Relaxed structures from a DFT study of atomic H adsorbed on Ge(111), with one Cl on each top Ge atom

They can include metastable forms and reference structures, such as a clean host or a free molecule. Learned potentials proposed many of the starting structures, and made any amorphous part.

A slab (Cl9Ge54H10, net moment 1 μB), relaxed in r2SCAN+rVV10 with the first 27 atoms held:
73
Lattice="11.9997 0 0 -5.9999 10.3921 0 0 0 28" pbc="T T F"
H 0 0 5
H 4 0 5
H 8 0 5
H -2 3.464 5
H 2 3.464 5
H 6 3.464 5
H -4 6.928 5
H 0 6.928 5
H 4 6.928 5
Ge 0 0 6.541
Ge 4 0 6.541
Ge 8 0 6.541
Ge -2 3.464 6.541
Ge 2 3.464 6.541
Ge 6 3.464 6.541
Ge -4 6.928 6.541
Ge 0 6.928 6.541
Ge 4 6.928 6.541
Ge 0 2.309 7.357
Ge 4 2.309 7.357
Ge 8 2.309 7.357
Ge -2 5.773 7.357
Ge 2 5.773 7.357
Ge 6 5.773 7.357
Ge -4 9.237 7.357
Ge 0 9.237 7.357
Ge 4 9.237 7.357
Ge 0.007 2.305 9.792
Ge 4 2.331 9.811
Ge 8.009 2.312 9.794
Ge -1.997 5.764 9.794
Ge 2.01 5.758 9.79
Ge 6.006 5.77 9.809
Ge -4.019 9.227 9.811
Ge -0.021 9.249 9.759
Ge 4.018 9.236 9.79
Ge 1.991 8.088 10.503
Ge 6.006 1.149 10.585
Ge 2.007 1.15 10.62
Ge 10.01 1.151 10.614
Ge 0.008 4.611 10.614
Ge 8.005 4.615 10.643
Ge -1.993 8.08 10.585
Ge 4.015 4.642 10.687
Ge 5.987 8.058 10.687
Ge 1.989 8.09 12.902
Ge 6.023 1.129 13.016
Ge -1.966 8.077 13.016
Ge 2.022 1.142 13.07
Ge 10.02 1.155 13.062
Ge 0.011 4.602 13.062
Ge 8.001 4.618 13.103
Ge 4.007 4.64 13.173
Ge 5.984 8.065 13.173
Ge 0.052 6.924 13.784
Ge -1.967 10.373 13.823
Ge 2.03 10.35 13.784
Ge 0.017 0.003 13.866
Ge 2.006 3.448 13.866
Ge 6.024 3.4 13.858
Ge -1.989 3.458 13.852
Ge -3.932 6.94 13.858
Ge 4.301 6.754 14.39
H 3.071 7.464 14.981
Cl 0.21 6.943 15.936
Cl 2.092 10.204 15.936
Cl 6.197 3.001 15.972
Cl -1.933 3.426 16.005
Cl 2.015 3.455 16.023
Cl -3.501 6.99 15.972
Cl -5.984 10.386 16.023
Cl -1.961 10.37 15.975
Cl 5.271 6.194 16.249

A slab (Cl9Ge54H10, net moment 1 μB), relaxed in r2SCAN+rVV10 with the first 27 atoms held:
73
Lattice="11.9997 0 0 -5.9999 10.3921 0 0 0 28" pbc="T T F"
H 0 0 5
H 4 0 5
H 8 0 5
H -2 3.464 5
H 2 3.464 5
H 6 3.464 5
H -4 6.928 5
H 0 6.928 5
H 4 6.928 5
Ge 0 0 6.541
Ge 4 0 6.541
Ge 8 0 6.541
Ge -2 3.464 6.541
Ge 2 3.464 6.541
Ge 6 3.464 6.541
Ge -4 6.928 6.541
Ge 0 6.928 6.541
Ge 4 6.928 6.541
Ge 0 2.309 7.357
Ge 4 2.309 7.357
Ge 8 2.309 7.357
Ge -2 5.773 7.357
Ge 2 5.773 7.357
Ge 6 5.773 7.357
Ge -4 9.237 7.357
Ge 0 9.237 7.357
Ge 4 9.237 7.357
Ge 0.004 2.309 9.793
Ge 4.001 2.308 9.793
Ge 8.002 2.308 9.793
Ge -1.996 5.772 9.794
Ge 2.002 5.77 9.793
Ge 6.001 5.771 9.796
Ge -3.997 9.236 9.794
Ge 0.002 9.236 9.793
Ge 4.003 9.236 9.793
Ge 2.004 1.155 10.614
Ge 6.004 1.153 10.613
Ge 10.004 1.153 10.612
Ge 0.007 4.615 10.616
Ge 4 4.614 10.617
Ge 8.005 4.617 10.614
Ge -1.997 8.08 10.616
Ge 2.005 8.08 10.609
Ge 6.004 8.079 10.614
Ge 2.004 1.185 13.067
Ge 6.002 1.151 13.062
Ge 10.005 1.152 13.06
Ge 0.04 4.593 13.07
Ge 3.963 4.581 13.073
Ge 8.006 4.612 13.064
Ge -1.994 8.08 13.066
Ge 2 8.081 13.058
Ge 6.007 8.078 13.066
Ge 0.015 0.002 13.827
Ge 3.995 0.003 13.831
Ge -1.981 3.464 13.829
Ge 5.997 3.465 13.828
Ge -3.991 6.92 13.839
Ge 0.007 6.909 13.825
Ge 4.002 6.905 13.805
Ge 2.007 10.389 13.836
Ge 1.998 3.449 13.979
Cl 0.033 0.034 15.987
Cl 3.991 0.034 15.989
Cl -1.946 3.461 15.988
Cl 5.984 3.47 15.988
Cl -3.989 6.923 15.996
Cl 0.04 6.904 15.987
Cl 4.006 6.915 15.992
Cl 2.015 10.384 15.992
H 2.878 4.982 16.83
Cl 2.263 3.889 17.146

A slab (Cl9Ge54H10, net moment 1 μB), relaxed in r2SCAN+rVV10 with the first 27 atoms held:
73
Lattice="11.9997 0 0 -5.9999 10.3921 0 0 0 28" pbc="T T F"
H 0 0 5
H 4 0 5
H 8 0 5
H -2 3.464 5
H 2 3.464 5
H 6 3.464 5
H -4 6.928 5
H 0 6.928 5
H 4 6.928 5
Ge 0 0 6.541
Ge 4 0 6.541
Ge 8 0 6.541
Ge -2 3.464 6.541
Ge 2 3.464 6.541
Ge 6 3.464 6.541
Ge -4 6.928 6.541
Ge 0 6.928 6.541
Ge 4 6.928 6.541
Ge 0 2.309 7.357
Ge 4 2.309 7.357
Ge 8 2.309 7.357
Ge -2 5.773 7.357
Ge 2 5.773 7.357
Ge 6 5.773 7.357
Ge -4 9.237 7.357
Ge 0 9.237 7.357
Ge 4 9.237 7.357
Ge 0.003 2.307 9.793
Ge 4.003 2.307 9.793
Ge 8.003 2.307 9.793
Ge -1.997 5.771 9.793
Ge 2.003 5.771 9.793
Ge 6.003 5.771 9.793
Ge -3.997 9.236 9.793
Ge 0.003 9.236 9.793
Ge 4.003 9.236 9.793
Ge 2.004 1.152 10.614
Ge 6.004 1.152 10.614
Ge 10.004 1.152 10.615
Ge 0.004 4.616 10.614
Ge 4.004 4.616 10.614
Ge 8.004 4.616 10.614
Ge -1.996 8.08 10.614
Ge 2.004 8.08 10.614
Ge 6.004 8.08 10.614
Ge 2.005 1.151 13.063
Ge 6.006 1.151 13.063
Ge 10.005 1.151 13.063
Ge 0.005 4.615 13.062
Ge 4.005 4.615 13.063
Ge 8.005 4.615 13.063
Ge -1.994 8.079 13.061
Ge 2.006 8.079 13.062
Ge 6.005 8.079 13.063
Ge -1.993 3.46 13.841
Ge 2.007 3.46 13.84
Ge 6.007 3.46 13.84
Ge -3.993 6.924 13.839
Ge 0.007 6.924 13.839
Ge 4.007 6.924 13.84
Ge -5.993 10.388 13.841
Ge -1.993 10.388 13.839
Ge 2.007 10.388 13.841
Cl -1.989 3.459 15.995
Cl 2.01 3.458 15.995
Cl 6.011 3.457 15.995
Cl -3.986 6.923 15.995
Cl 0.007 6.923 15.994
Cl 4.01 6.922 15.995
Cl -5.987 10.384 15.995
Cl -1.989 10.382 15.995
Cl 2.009 10.384 15.995
H -1.986 8.073 18.039
